Relaxed structures from a DFT study of Ti on Al's site in a stack of amorphous Al2O3 between TiN(001) electrodes with 5.2 more O per nm²

They can include metastable forms and reference structures, such as a clean host or a free molecule. Learned potentials proposed many of the starting structures, and made any amorphous part.

A periodic cell (Al67N65O114Ti66), relaxed in r2SCAN:
312
Lattice="10.79 0 0 0 10.79 0 0.1492 -0.0123 27.499" pbc="T T T"
Ti 8.819 4.155 0.01
N 0.966 0.541 0.136
N 9.302 2.179 0.134
N 2.662 2.98 0.148
N 6.796 3.822 0.146
N 0.162 4.609 0.107
Ti 2.304 5.029 0.076
N 4.318 5.464 0.098
N 8.476 6.351 0.116
Ti 10.614 6.848 0.088
Ti 8.057 8.483 0.066
N 7.62 10.463 0.143
N 5.144 1.319 0.153
N 1.829 7.157 0.237
N 5.936 7.955 0.194
N 10.113 8.842 0.183
N 3.488 9.615 0.205
N 8.868 4.236 2.14
N 9.701 0.103 2.2
Ti 0.973 0.536 2.23
N 3.067 0.917 2.211
Ti 5.141 1.343 2.212
N 7.21 1.749 2.205
Ti 9.292 2.138 2.217
N 0.579 2.578 2.187
Ti 2.683 2.972 2.227
N 4.725 3.401 2.237
Ti 6.765 3.796 2.22
Ti 0.17 4.608 2.198
N 2.241 5.058 2.188
Ti 4.325 5.465 2.242
N 6.381 5.896 2.168
Ti 8.443 6.322 2.197
N 10.537 6.735 2.189
N 3.895 7.552 2.228
Ti 5.92 7.978 2.224
N 8.036 8.402 2.179
N 1.407 9.238 2.222
Ti 3.481 9.641 2.237
N 5.551 10.053 2.211
Ti 7.624 10.489 2.234
Ti 1.859 7.163 2.257
Ti 10.126 8.862 2.259
Ti 9.705 0.097 4.333
N 0.987 0.505 4.33
N 5.141 1.33 4.328
N 9.29 2.162 4.321
N 2.648 2.991 4.329
N 6.796 3.822 4.333
Ti 8.875 4.244 4.33
N 0.159 4.656 4.315
Ti 2.228 5.068 4.316
Ti 6.385 5.893 4.332
N 8.458 6.316 4.316
Ti 10.528 6.73 4.298
N 1.815 7.145 4.349
N 5.967 7.974 4.331
Ti 8.041 8.392 4.306
N 10.116 8.811 4.35
Ti 1.4 9.219 4.335
N 3.477 9.631 4.338
Ti 5.552 10.047 4.349
N 7.629 10.466 4.335
Ti 3.068 0.911 4.354
Ti 7.213 1.747 4.355
Ti 0.577 2.581 4.356
Ti 4.724 3.402 4.38
N 4.308 5.479 4.35
Ti 3.889 7.56 4.372
Ti 0.979 0.478 6.437
Ti 5.142 1.308 6.429
Ti 9.306 2.136 6.431
Ti 2.641 2.989 6.429
Ti 6.798 3.824 6.445
Ti 0.156 4.684 6.419
Ti 8.486 6.358 6.421
N 10.521 6.737 6.447
Ti 5.989 7.986 6.422
Ti 3.467 9.623 6.428
Ti 7.655 10.445 6.431
N 9.709 0.084 6.465
N 3.061 0.91 6.489
N 7.221 1.74 6.486
N 0.574 2.584 6.488
N 4.719 3.403 6.504
N 8.877 4.244 6.48
N 2.221 5.07 6.485
Ti 4.285 5.492 6.468
N 6.388 5.901 6.485
Ti 1.769 7.152 6.457
N 3.89 7.559 6.501
N 8.046 8.395 6.48
Ti 10.108 8.808 6.466
N 1.394 9.216 6.475
N 5.558 10.042 6.477
N 1.022 0.504 8.493
N 5.132 1.321 8.497
N 9.306 2.165 8.484
N 2.643 2.975 8.513
N 4.306 5.492 8.533
N 8.442 6.348 8.504
N 1.778 7.136 8.487
N 5.992 7.975 8.509
N 10.089 8.808 8.539
N 3.479 9.622 8.502
N 7.644 10.46 8.543
Ti 7.241 1.682 8.635
Ti 4.651 3.334 8.616
N 6.809 3.809 8.555
Ti 8.923 4.233 8.597
N 0.142 4.687 8.557
Ti 6.453 5.969 8.632
Ti 3.06 0.874 8.691
Ti 0.605 2.567 8.661
Ti 2.147 5.107 8.743
Ti 3.903 7.603 8.655
Ti 5.543 10.037 8.745
Ti 1.402 9.193 8.815
Ti 9.767 0.104 8.892
Ti 8.006 8.448 8.868
Ti 10.434 6.773 8.98
O 7.192 1.897 10.478
O 4.807 3.605 10.526
O 8.711 4.17 10.541
O 2.48 5.18 10.523
O 6.256 5.658 10.488
O 3.901 7.33 10.534
O 1.564 9.004 10.523
O 5.506 9.945 10.547
O 10.018 0.172 10.572
O 3.123 0.926 10.614
O 0.576 2.62 10.589
Al 4.366 5.549 10.741
O 10.126 6.896 10.7
Ti 6.784 3.807 10.823
O 7.883 8.511 10.793
Al 10.034 3.45 11.497
Al 1.955 1.901 11.608
Al 2.631 8.113 11.579
Al 4.382 0.157 11.746
Al 9.242 7.954 11.837
Al 6.833 9.614 11.928
Al 7.386 1.418 12.233
O 2.64 3.373 12.257
Al 1.896 5.007 12.29
Al 10.126 0.043 12.396
O 9.084 2.261 12.434
O 3.59 9.398 12.363
O 8.289 10.626 12.372
O 6.005 0.328 12.517
O 6.401 3.112 12.498
O 0.155 4.562 12.478
O 4.464 5.242 12.493
O 10.45 9.064 12.531
O 1.976 6.801 12.554
O 1.043 0.874 12.692
Al 4.429 3.335 12.689
O 4.053 1.508 12.947
O 6.044 8.562 13.22
O 8.613 7.762 13.513
Al 4.394 8.768 13.807
O 10.034 0.549 14.241
Al 9.301 2.453 14.195
Al 10.418 8.327 14.166
O 8.947 4.241 14.315
O 1.926 4.953 14.31
Al 4.829 5.647 14.258
Al 10.78 4.644 14.361
Al 1.958 6.857 14.444
O 3.839 7.181 14.385
O 1.471 8.627 14.42
Al 0.983 1.265 14.488
O 4.423 3.878 14.484
O 6.556 6.105 14.488
O 10.706 6.542 14.451
Al 7.119 7.952 14.515
O 0.177 2.837 14.6
Al 4.044 1.064 14.675
O 2.588 2.015 14.903
O 3.846 10.074 14.919
O 7.985 1.597 14.997
Al 2.818 3.707 15.261
Al 7.821 5.143 15.278
O 7.406 9.7 15.304
Al 8.853 10.693 15.4
O 9.872 9.081 15.683
Al 2.272 9.545 15.651
O 1.338 0.191 15.898
O 5.209 1.494 15.928
Al 6.76 2.272 15.989
O 1.53 6.832 16.216
O 6.088 7.949 16.179
O 6.962 3.975 16.27
O 8.683 6.337 16.309
Al 10.542 6.451 16.283
O 10.704 4.712 16.36
O 4.359 5.535 16.509
O 2.355 3.702 17.012
Al 6.894 9.349 16.964
O 8.899 0.114 17.241
Al 5.452 6.672 17.167
O 2.791 8.821 17.201
Al 0.618 3.637 17.516
Al 9.798 9.246 17.472
Al 1.32 0.698 17.648
O 10.809 1.969 17.565
O 6.966 1.899 17.741
O 3.281 0.873 17.816
Al 5.091 1.425 17.822
Al 1.719 7.434 17.823
O 10.518 7.471 17.847
Al 3.608 4.69 17.891
O 8.141 8.514 17.944
Al 8.276 6.738 17.997
O 0.553 9.893 18.032
O 5.656 10.198 17.975
Al 6.861 3.845 18.148
O 6.736 5.859 18.132
O 4.866 3.334 18.174
Al 4.136 9.244 18.212
Al 9.006 1.677 18.271
O 8.72 3.536 18.369
O 2.353 5.895 18.499
O 4.723 7.588 18.498
O 0.377 3.967 19.324
O 9.183 6.16 19.466
O 1.469 0.721 19.552
Al 3.2 1.021 19.614
O 1.432 7.864 19.631
O 5.028 1.263 19.745
Al 9.45 4.404 19.695
O 4.319 5.27 19.789
Al 0.935 9.793 19.787
O 3.731 9.901 19.816
O 6.619 3.788 19.905
Al 10.442 7.426 19.895
O 9.199 1.234 20.036
Al 4.852 3.36 20.14
Al 5.274 6.889 20.101
O 9.988 9.208 20.081
O 3.062 2.771 20.183
Al 2.757 6.281 20.18
Al 5.642 10.307 20.253
O 6.204 8.522 20.378
Al 1.526 3.478 20.628
Al 8.827 10.338 21.009
O 3.75 7.466 21.091
O 7.096 0.161 21.187
O 1.858 5.143 21.21
O 8.909 3.896 21.321
O 6.542 6.201 21.27
O 1.662 9.783 21.425
Al 6.903 4.387 21.534
Al 9.636 2.12 21.647
O 10.637 6.855 21.639
Al 3.383 9.171 21.617
Al 6.966 7.853 21.815
O 0.555 2.672 21.855
O 5.337 3.461 21.926
O 4.89 10.099 21.939
O 8.483 8.698 22.036
O 9.891 0.327 22.248
Al 0.93 5.765 22.538
Al 6.029 0.405 22.69
Al 0.66 10.45 22.737
Al 9.743 7.796 22.868
O 7.283 4.633 23.282
O 4.716 1.377 23.44
O 9.03 2.449 23.398
O 1.627 0.921 23.526
Al 4.496 3.325 23.538
O 2.754 3.516 23.458
O 6.41 7.74 23.513
O 0.224 8.872 23.494
O 3.032 9.434 23.476
Al 1.238 2.712 23.62
Al 9.009 4.322 23.637
O 0.135 4.571 23.612
O 2.001 6.721 23.572
O 9.01 6.448 23.725
O 4.681 5.287 23.799
O 7.331 10.635 23.805
Al 3.297 0.376 23.988
Al 6.279 5.952 23.972
Al 1.821 8.371 24.22
Al 8.525 1.079 24.442
Al 3.238 5.86 24.563
Al 6.95 9.051 24.635
O 0.686 2.873 25.439
O 4.869 3.315 25.406
O 9.713 0.255 25.462
O 9.194 4.521 25.523
Al 0.333 4.759 25.503
Al 8.747 6.476 25.515
O 3.777 7.291 25.515
O 7.445 1.822 25.612
O 6.903 6.016 25.62
O 8.227 8.293 25.617
O 5.669 9.715 25.615
O 3.251 0.758 25.672
O 2.136 5.088 25.697
O 10.625 6.553 25.753
O 1.573 9.094 25.75
Ti 4.885 3.362 27.113
Ti 9.854 0.101 27.217
Ti 7.329 1.718 27.336
Ti 0.747 2.512 27.271
Ti 3.985 7.539 27.259
Ti 3.234 0.905 27.381
Ti 5.649 9.996 27.351
Ti 6.475 5.904 27.47
Ti 1.558 9.256 27.463
